Relaxed structures from a DFT study of SiI4 adsorbed on Si-terminated C49-TiSi2(021) (axes a < c < b)

They can include metastable forms and reference structures, such as a clean host or a free molecule. Learned potentials proposed many of the starting structures, and made any amorphous part.

A slab (I4Si61Ti30), relaxed in rev-vdW-DF2 with the first 50 atoms held:
95
Lattice="11.7086 0 0 -1.6479 11.592 0 0 0 27.5" pbc="T T F"
Si 1.822 2.099 6
Si 10.859 4.418 6
Si 8.188 6.736 6
Si 5.517 9.055 6
Si 2.845 11.373 6
Si 8.806 2.053 6.371
Si 6.135 4.371 6.371
Si 3.464 6.689 6.371
Si 0.793 9.008 6.371
Si 9.83 11.326 6.371
Ti 7.108 0.096 7.026
Ti 4.437 2.414 7.026
Ti 1.766 4.732 7.026
Ti -0.906 7.051 7.026
Ti 8.132 9.369 7.026
Ti 11.299 2.226 7.299
Ti 8.627 4.544 7.299
Ti 5.956 6.863 7.299
Ti 3.285 9.181 7.299
Ti 0.614 11.499 7.299
Si 9.6 0.269 7.954
Si 6.929 2.587 7.954
Si 4.258 4.906 7.954
Si 1.586 7.224 7.954
Si -1.085 9.543 7.954
Si 4.876 0.222 8.325
Si 2.205 2.541 8.325
Si -0.466 4.859 8.325
Si 8.571 7.177 8.325
Si 5.9 9.496 8.325
Si 0.732 0.844 9.162
Si 9.77 3.162 9.162
Si 7.098 5.481 9.162
Si 4.427 7.799 9.162
Si 1.756 10.117 9.162
Si 7.717 0.797 9.533
Si 5.045 3.115 9.533
Si 2.374 5.434 9.533
Si -0.297 7.752 9.533
Si 8.74 10.07 9.533
Ti 3.347 1.158 10.188
Ti 0.676 3.477 10.188
Ti 9.713 5.795 10.188
Ti 7.042 8.114 10.188
Ti 4.371 10.432 10.188
Ti 10.209 0.97 10.46
Ti 7.538 3.289 10.46
Ti 4.866 5.607 10.46
Ti 2.195 7.926 10.46
Ti -0.476 10.244 10.46
Si 5.84 1.333 11.136
Si 3.18 3.655 11.131
Si 0.511 5.985 11.149
Si 9.537 8.3 11.131
Si 6.863 10.606 11.136
Si 1.149 1.308 11.508
Si 10.148 3.598 11.492
Si 7.5 5.958 11.508
Si 4.83 8.272 11.516
Si 2.167 10.583 11.516
Si 8.69 1.918 12.329
Si 6.025 4.255 12.32
Si 3.359 6.575 12.319
Si 0.694 8.888 12.319
Si 9.731 11.201 12.32
Si 3.92 1.815 12.814
Si 1.287 4.129 12.826
Si 10.273 6.492 12.826
Si 7.611 8.773 12.814
Si 4.939 11.087 12.809
Ti 11.252 2.127 13.319
Ti 8.536 4.484 13.319
Ti 5.898 6.804 13.323
Ti 3.225 9.112 13.337
Ti 0.564 11.434 13.323
Ti 6.447 2.039 13.617
Ti 3.783 4.377 13.605
Ti 10.167 8.998 13.605
Ti 7.477 11.306 13.617
Ti 1.136 6.705 13.679
Si 11.011 4.593 14.169
Si 4.78 0.106 14.362
Si 2.135 2.414 14.376
Si 8.456 7.09 14.376
Si 5.799 9.384 14.362
Si 8.878 2.135 14.646
Si 6.202 4.463 14.64
Si 9.911 11.405 14.64
Si 3.559 6.759 14.7
Si 0.848 9.111 14.701
I 0.233 5.667 16.29
I 4.252 7.198 17.379
I 1.188 9.862 17.378
Si 1.9 7.587 18.697
I 2.864 8.698 20.754

A slab (I4Si61Ti30), relaxed in rev-vdW-DF2 with the first 50 atoms held:
95
Lattice="11.7086 0 0 -1.6479 11.592 0 0 0 27.5" pbc="T T F"
Si 1.822 2.099 6
Si 10.859 4.418 6
Si 8.188 6.736 6
Si 5.517 9.055 6
Si 2.845 11.373 6
Si 8.806 2.053 6.371
Si 6.135 4.371 6.371
Si 3.464 6.689 6.371
Si 0.793 9.008 6.371
Si 9.83 11.326 6.371
Ti 7.108 0.096 7.026
Ti 4.437 2.414 7.026
Ti 1.766 4.732 7.026
Ti -0.906 7.051 7.026
Ti 8.132 9.369 7.026
Ti 11.299 2.226 7.299
Ti 8.627 4.544 7.299
Ti 5.956 6.863 7.299
Ti 3.285 9.181 7.299
Ti 0.614 11.499 7.299
Si 9.6 0.269 7.954
Si 6.929 2.587 7.954
Si 4.258 4.906 7.954
Si 1.586 7.224 7.954
Si -1.085 9.543 7.954
Si 4.876 0.222 8.325
Si 2.205 2.541 8.325
Si -0.466 4.859 8.325
Si 8.571 7.177 8.325
Si 5.9 9.496 8.325
Si 0.732 0.844 9.162
Si 9.77 3.162 9.162
Si 7.098 5.481 9.162
Si 4.427 7.799 9.162
Si 1.756 10.117 9.162
Si 7.717 0.797 9.533
Si 5.045 3.115 9.533
Si 2.374 5.434 9.533
Si -0.297 7.752 9.533
Si 8.74 10.07 9.533
Ti 3.347 1.158 10.188
Ti 0.676 3.477 10.188
Ti 9.713 5.795 10.188
Ti 7.042 8.114 10.188
Ti 4.371 10.432 10.188
Ti 10.209 0.97 10.46
Ti 7.538 3.289 10.46
Ti 4.866 5.607 10.46
Ti 2.195 7.926 10.46
Ti -0.476 10.244 10.46
Si 5.844 1.338 11.136
Si 3.171 3.659 11.133
Si 0.505 5.972 11.133
Si 9.539 8.293 11.135
Si 6.865 10.609 11.138
Si 1.148 1.322 11.517
Si 10.185 3.641 11.517
Si 7.514 5.959 11.515
Si 4.842 8.277 11.515
Si 2.171 10.596 11.515
Si 8.712 1.946 12.327
Si 6.043 4.269 12.331
Si 3.37 6.581 12.316
Si 0.704 8.902 12.331
Si 9.738 11.218 12.327
Si 3.92 1.836 12.798
Si 1.251 4.14 12.813
Si 10.303 6.458 12.798
Si 7.627 8.77 12.821
Si 4.938 11.103 12.822
Ti 11.249 2.168 13.338
Ti 8.58 4.492 13.342
Ti 5.901 6.807 13.332
Ti 3.238 9.118 13.332
Ti 0.568 11.445 13.342
Ti 6.456 2.053 13.616
Ti 3.784 4.37 13.611
Ti 1.123 6.68 13.611
Ti 10.162 8.999 13.616
Ti 7.482 11.318 13.616
Si 5.817 9.399 14.344
Si 4.762 0.152 14.358
Si 2.124 2.445 14.368
Si -0.549 4.766 14.368
Si 8.517 7.054 14.357
Si 8.882 2.142 14.644
Si 3.538 6.774 14.642
Si 9.907 11.414 14.644
Si 6.21 4.472 14.65
Si 0.882 9.096 14.65
I 7.375 8.103 17.543
I 4.322 10.733 17.54
I 3.627 6.837 18.159
Si 5.217 8.685 18.606
I 5.47 8.98 21.032

A slab (I4Si61Ti30), relaxed in rev-vdW-DF2 with the first 50 atoms held:
95
Lattice="11.7086 0 0 -1.6479 11.592 0 0 0 27.5" pbc="T T F"
Si 1.822 2.099 6
Si 10.859 4.418 6
Si 8.188 6.736 6
Si 5.517 9.055 6
Si 2.845 11.373 6
Si 8.806 2.053 6.371
Si 6.135 4.371 6.371
Si 3.464 6.689 6.371
Si 0.793 9.008 6.371
Si 9.83 11.326 6.371
Ti 7.108 0.096 7.026
Ti 4.437 2.414 7.026
Ti 1.766 4.732 7.026
Ti -0.906 7.051 7.026
Ti 8.132 9.369 7.026
Ti 11.299 2.226 7.299
Ti 8.627 4.544 7.299
Ti 5.956 6.863 7.299
Ti 3.285 9.181 7.299
Ti 0.614 11.499 7.299
Si 9.6 0.269 7.954
Si 6.929 2.587 7.954
Si 4.258 4.906 7.954
Si 1.586 7.224 7.954
Si -1.085 9.543 7.954
Si 4.876 0.222 8.325
Si 2.205 2.541 8.325
Si -0.466 4.859 8.325
Si 8.571 7.177 8.325
Si 5.9 9.496 8.325
Si 0.732 0.844 9.162
Si 9.77 3.162 9.162
Si 7.098 5.481 9.162
Si 4.427 7.799 9.162
Si 1.756 10.117 9.162
Si 7.717 0.797 9.533
Si 5.045 3.115 9.533
Si 2.374 5.434 9.533
Si -0.297 7.752 9.533
Si 8.74 10.07 9.533
Ti 3.347 1.158 10.188
Ti 0.676 3.477 10.188
Ti 9.713 5.795 10.188
Ti 7.042 8.114 10.188
Ti 4.371 10.432 10.188
Ti 10.209 0.97 10.46
Ti 7.538 3.289 10.46
Ti 4.866 5.607 10.46
Ti 2.195 7.926 10.46
Ti -0.476 10.244 10.46
Si 5.845 1.338 11.136
Si 3.171 3.653 11.138
Si 0.502 5.975 11.135
Si 9.537 8.295 11.132
Si 6.871 10.609 11.132
Si 1.148 1.322 11.515
Si 10.185 3.641 11.515
Si 7.514 5.959 11.517
Si 4.842 8.278 11.517
Si 2.171 10.595 11.515
Si 8.718 1.947 12.331
Si 6.043 4.263 12.327
Si 3.37 6.583 12.327
Si 0.701 8.905 12.331
Si 9.736 11.218 12.316
Si 3.932 1.815 12.822
Si 1.243 4.149 12.821
Si 10.286 6.472 12.798
Si 7.617 8.776 12.813
Si 4.961 11.095 12.797
Ti 11.252 2.163 13.333
Ti 8.582 4.489 13.342
Ti 5.906 6.805 13.338
Ti 3.237 9.129 13.342
Ti 0.558 11.444 13.332
Ti 6.467 2.043 13.616
Ti 3.787 4.363 13.616
Ti 1.113 6.69 13.616
Ti 10.15 9.007 13.61
Ti 7.489 11.317 13.61
Si 2.121 2.447 14.343
Si 4.824 0.098 14.357
Si -0.58 4.789 14.358
Si 8.49 7.082 14.368
Si 5.816 9.403 14.368
Si 6.213 4.458 14.644
Si 3.539 6.779 14.644
Si 9.903 11.41 14.642
Si 8.896 2.14 14.65
Si 0.867 9.109 14.65
I 3.627 1.085 17.523
I 0.586 3.729 17.542
I 9.935 11.429 18.168
Si 1.478 1.677 18.603
I 1.747 1.971 21.027

A slab (I4Si61Ti30), relaxed in rev-vdW-DF2 with the first 50 atoms held:
95
Lattice="11.7086 0 0 -1.6479 11.592 0 0 0 27.5" pbc="T T F"
Si 1.822 2.099 6
Si 10.859 4.418 6
Si 8.188 6.736 6
Si 5.517 9.055 6
Si 2.845 11.373 6
Si 8.806 2.053 6.371
Si 6.135 4.371 6.371
Si 3.464 6.689 6.371
Si 0.793 9.008 6.371
Si 9.83 11.326 6.371
Ti 7.108 0.096 7.026
Ti 4.437 2.414 7.026
Ti 1.766 4.732 7.026
Ti -0.906 7.051 7.026
Ti 8.132 9.369 7.026
Ti 11.299 2.226 7.299
Ti 8.627 4.544 7.299
Ti 5.956 6.863 7.299
Ti 3.285 9.181 7.299
Ti 0.614 11.499 7.299
Si 9.6 0.269 7.954
Si 6.929 2.587 7.954
Si 4.258 4.906 7.954
Si 1.586 7.224 7.954
Si -1.085 9.543 7.954
Si 4.876 0.222 8.325
Si 2.205 2.541 8.325
Si -0.466 4.859 8.325
Si 8.571 7.177 8.325
Si 5.9 9.496 8.325
Si 0.732 0.844 9.162
Si 9.77 3.162 9.162
Si 7.098 5.481 9.162
Si 4.427 7.799 9.162
Si 1.756 10.117 9.162
Si 7.717 0.797 9.533
Si 5.045 3.115 9.533
Si 2.374 5.434 9.533
Si -0.297 7.752 9.533
Si 8.74 10.07 9.533
Ti 3.347 1.158 10.188
Ti 0.676 3.477 10.188
Ti 9.713 5.795 10.188
Ti 7.042 8.114 10.188
Ti 4.371 10.432 10.188
Ti 10.209 0.97 10.46
Ti 7.538 3.289 10.46
Ti 4.866 5.607 10.46
Ti 2.195 7.926 10.46
Ti -0.476 10.244 10.46
Si 5.847 1.335 11.132
Si 3.173 3.656 11.135
Si 0.499 5.972 11.138
Si 9.539 8.293 11.136
Si 6.865 10.614 11.132
Si 1.148 1.322 11.515
Si 10.185 3.641 11.515
Si 7.513 5.959 11.515
Si 4.843 8.277 11.517
Si 2.171 10.596 11.517
Si 8.713 1.945 12.316
Si 6.047 4.265 12.331
Si 3.372 6.581 12.327
Si 0.698 8.902 12.327
Si 9.738 11.224 12.331
Si 3.937 1.821 12.798
Si 1.261 4.133 12.821
Si 10.281 6.467 12.822
Si 7.615 8.791 12.797
Si 4.946 11.095 12.813
Ti 11.243 2.171 13.333
Ti 8.58 4.481 13.332
Ti 5.911 6.808 13.342
Ti 3.234 9.123 13.338
Ti 0.565 11.447 13.342
Ti 6.465 2.043 13.611
Ti 3.795 4.362 13.616
Ti 1.115 6.681 13.616
Ti 10.15 9.008 13.616
Ti 7.479 11.325 13.61
Si -0.548 4.763 14.344
Si 4.793 0.129 14.368
Si 2.152 2.417 14.358
Si 8.456 7.108 14.358
Si 5.819 9.4 14.368
Si 8.879 2.136 14.642
Si 3.542 6.777 14.644
Si 0.868 9.097 14.644
Si 6.224 4.459 14.65
Si 9.904 11.427 14.65
I 0.953 3.422 17.543
I 9.608 6.049 17.532
I 8.913 2.155 18.169
Si 10.503 4.005 18.605
I 10.758 4.309 21.03

A slab (I4Si61Ti30), relaxed in rev-vdW-DF2 with the first 50 atoms held:
95
Lattice="11.7086 0 0 -1.6479 11.592 0 0 0 27.5" pbc="T T F"
Si 1.822 2.099 6
Si 10.859 4.418 6
Si 8.188 6.736 6
Si 5.517 9.055 6
Si 2.845 11.373 6
Si 8.806 2.053 6.371
Si 6.135 4.371 6.371
Si 3.464 6.689 6.371
Si 0.793 9.008 6.371
Si 9.83 11.326 6.371
Ti 7.108 0.096 7.026
Ti 4.437 2.414 7.026
Ti 1.766 4.732 7.026
Ti -0.906 7.051 7.026
Ti 8.132 9.369 7.026
Ti 11.299 2.226 7.299
Ti 8.627 4.544 7.299
Ti 5.956 6.863 7.299
Ti 3.285 9.181 7.299
Ti 0.614 11.499 7.299
Si 9.6 0.269 7.954
Si 6.929 2.587 7.954
Si 4.258 4.906 7.954
Si 1.586 7.224 7.954
Si -1.085 9.543 7.954
Si 4.876 0.222 8.325
Si 2.205 2.541 8.325
Si -0.466 4.859 8.325
Si 8.571 7.177 8.325
Si 5.9 9.496 8.325
Si 0.732 0.844 9.162
Si 9.77 3.162 9.162
Si 7.098 5.481 9.162
Si 4.427 7.799 9.162
Si 1.756 10.117 9.162
Si 7.717 0.797 9.533
Si 5.045 3.115 9.533
Si 2.374 5.434 9.533
Si -0.297 7.752 9.533
Si 8.74 10.07 9.533
Ti 3.347 1.158 10.188
Ti 0.676 3.477 10.188
Ti 9.713 5.795 10.188
Ti 7.042 8.114 10.188
Ti 4.371 10.432 10.188
Ti 10.209 0.97 10.46
Ti 7.538 3.289 10.46
Ti 4.866 5.607 10.46
Ti 2.195 7.926 10.46
Ti -0.476 10.244 10.46
Si 5.853 1.348 11.149
Si 3.171 3.663 11.131
Si 0.497 5.97 11.136
Si 9.535 8.288 11.136
Si 6.875 10.61 11.131
Si 1.133 1.321 11.508
Si 10.173 3.635 11.516
Si 7.51 5.947 11.516
Si 4.844 8.264 11.508
Si 2.134 10.553 11.492
Si 8.702 1.938 12.319
Si 6.037 4.251 12.319
Si 3.365 6.564 12.32
Si 0.675 8.873 12.329
Si 9.72 11.21 12.32
Si 3.908 1.855 12.826
Si 1.245 4.136 12.814
Si 10.282 6.451 12.809
Si 7.615 8.77 12.814
Si 4.982 11.085 12.826
Ti 11.24 2.167 13.324
Ti 8.567 4.475 13.337
Ti 5.906 6.797 13.323
Ti 3.238 9.082 13.319
Ti 0.522 11.439 13.319
Ti 3.801 4.361 13.605
Ti 1.111 6.669 13.617
Ti 10.141 8.994 13.617
Ti 7.478 11.332 13.606
Ti 6.479 2.068 13.678
Si 2.997 11.547 14.168
Si 2.09 2.453 14.376
Si -0.568 4.747 14.362
Si 8.474 7.061 14.362
Si 5.83 9.369 14.376
Si 3.545 6.768 14.64
Si 0.864 9.09 14.646
Si 9.897 11.418 14.64
Si 8.901 2.122 14.7
Si 6.19 4.475 14.7
I 5.575 1.026 16.29
I 9.593 2.56 17.376
I 6.522 5.225 17.375
Si 7.235 2.944 18.69
I 8.191 4.046 20.759
